Relaxed crystal structures

MnFe6Ge2 (P-3m1), relaxed in r2SCAN:
{"group": "P-3m1", "cell": {"a": 4.105, "c": 7.444}, "sites": [["Mn", "1a", 0, 0, 0], ["Fe", "2d", "1/3", "2/3", 0.1068], ["Fe", "2c", 0, 0, 0.34], ["Fe", "2d", "1/3", "2/3", 0.4308], ["Ge", "2d", "1/3", "2/3", 0.7742]]}
